Relaxed structures from a DFT study of HCl adsorbed on bare Cu(110)

They can include metastable forms and reference structures, such as a clean host or a free molecule. Learned potentials proposed many of the starting structures, and made any amorphous part.

A slab (ClCu72H), relaxed in RPBE with the first 24 atoms held:
74
Lattice="10.3882 0 0 0 11.0184 0 0 0 23.7268" pbc="T T F"
Cu 1.299 1.836 5.158
Cu 3.895 1.836 5.158
Cu 6.493 1.836 5.158
Cu 9.089 1.836 5.158
Cu 1.299 5.509 5.158
Cu 3.895 5.509 5.158
Cu 6.493 5.509 5.158
Cu 9.089 5.509 5.158
Cu 1.299 9.182 5.158
Cu 3.895 9.182 5.158
Cu 6.493 9.182 5.158
Cu 9.089 9.182 5.158
Cu 0 0 6.457
Cu 2.598 0 6.457
Cu 5.194 0 6.457
Cu 7.792 0 6.457
Cu 0 3.672 6.457
Cu 2.598 3.672 6.457
Cu 5.194 3.672 6.457
Cu 7.792 3.672 6.457
Cu 0 7.346 6.457
Cu 2.598 7.346 6.457
Cu 5.194 7.346 6.457
Cu 7.792 7.346 6.457
Cu 1.297 1.83 7.743
Cu 3.891 1.837 7.736
Cu 6.493 1.834 7.735
Cu 9.094 1.837 7.733
Cu 1.298 5.51 7.731
Cu 3.901 5.515 7.739
Cu 6.494 5.521 7.736
Cu 9.086 5.525 7.736
Cu 1.298 9.174 7.739
Cu 3.897 9.18 7.74
Cu 9.088 9.171 7.738
Cu 6.495 9.181 7.776
Cu 7.793 -0.001 9.024
Cu 0.002 3.67 9.019
Cu 2.597 3.67 9.02
Cu 5.189 3.679 9.018
Cu 7.793 3.678 9.018
Cu 2.598 7.338 9.023
Cu 5.201 7.356 9.041
Cu -0.001 11.013 9.029
Cu 2.6 11.012 9.029
Cu 5.191 11.016 9.022
Cu 0.004 7.338 9.078
Cu 7.782 7.356 9.1
Cu 6.488 1.857 10.332
Cu 9.092 5.49 10.329
Cu 9.101 9.18 10.338
Cu 1.304 1.836 10.361
Cu 3.902 1.825 10.377
Cu 9.083 1.825 10.369
Cu 1.293 5.51 10.365
Cu 3.891 5.488 10.353
Cu 6.497 5.507 10.362
Cu 1.294 9.166 10.371
Cu 3.888 9.179 10.359
Cu 6.499 9.156 10.474
Cu 0.001 0.01 11.523
Cu 2.599 0 11.528
Cu 0 3.657 11.522
Cu 2.596 3.666 11.528
Cu 5.194 3.667 11.532
Cu 7.79 3.657 11.525
Cu 2.606 7.332 11.518
Cu 5.169 7.295 11.538
Cu 5.192 0.014 11.563
Cu 7.793 0.026 11.557
Cu 0.019 7.332 11.649
Cu 7.787 7.281 11.673
H 6.497 10.075 12.107
Cl 9.118 7.291 13.544
